Relaxed crystal structures

Y4NiMn3O12 (P-1), relaxed in r2SCAN:
{"group": "P-1", "cell": {"a": 5.228, "b": 5.598, "c": 7.515, "alpha": 89.97, "beta": 90.53, "gamma": 90.49}, "sites": [["Y", "2i", 0.0189, 0.4231, 0.2458], ["Y", "2i", 0.4811, 0.9286, 0.2481], ["Ni", "1a", 0, 0, 0], ["Mn", "1b", 0, 0, 0.5], ["Mn", "1e", 0.5, 0.5, 0], ["Mn", "1h", 0.5, 0.5, 0.5], ["O", "2i", 0.1055, 0.9677, 0.7441], ["O", "2i", 0.2029, 0.6866, 0.0511], ["O", "2i", 0.2042, 0.6832, 0.4438], ["O", "2i", 0.3029, 0.1891, 0.4466], ["O", "2i", 0.3177, 0.2079, 0.0554], ["O", "2i", 0.3917, 0.4642, 0.7568]]}

Y4NiMn3O12 (P-1), relaxed in r2SCANh:
{"group": "P-1", "cell": {"a": 5.221, "b": 5.603, "c": 7.5, "alpha": 89.92, "beta": 90.68, "gamma": 90.65}, "sites": [["Y", "2i", 0.0194, 0.4221, 0.2454], ["Y", "2i", 0.4817, 0.9282, 0.2488], ["Ni", "1a", 0, 0, 0], ["Mn", "1b", 0, 0, 0.5], ["Mn", "1e", 0.5, 0.5, 0], ["Mn", "1h", 0.5, 0.5, 0.5], ["O", "2i", 0.1055, 0.9672, 0.7439], ["O", "2i", 0.2048, 0.6853, 0.0512], ["O", "2i", 0.2075, 0.6776, 0.443], ["O", "2i", 0.3031, 0.1863, 0.4473], ["O", "2i", 0.3191, 0.2094, 0.0568], ["O", "2i", 0.3892, 0.4626, 0.7601]]}

Ba5Y8Mn4O21 (I4/m), relaxed in r2SCAN:
{"group": "I4/m", "cell": {"a": 13.848, "c": 5.744}, "sites": [["Ba", "2a", 0, 0, 0], ["Ba", "8h", 0.1391, 0.4654, 0], ["Y", "8h", 0.1693, 0.7526, 0], ["Y", "8h", 0.3578, 0.5888, 0], ["Mn", "8h", 0.0402, 0.2491, 0], ["O", "2b", 0, 0, 0.5], ["O", "8h", 0.037, 0.6278, 0], ["O", "16i", 0.0484, 0.8218, 0.2511], ["O", "16i", 0.1485, 0.2582, 0.2502]]}

YMoF6 (R-3), relaxed in r2SCAN:
{"group": "R-3", "cell": {"a": 5.864, "c": 14.642}, "sites": [["Y", "3a", 0, 0, 0], ["Mo", "3b", 0, 0, 0.5], ["F", "18f", 0.0101, 0.4503, 0.2477]]}
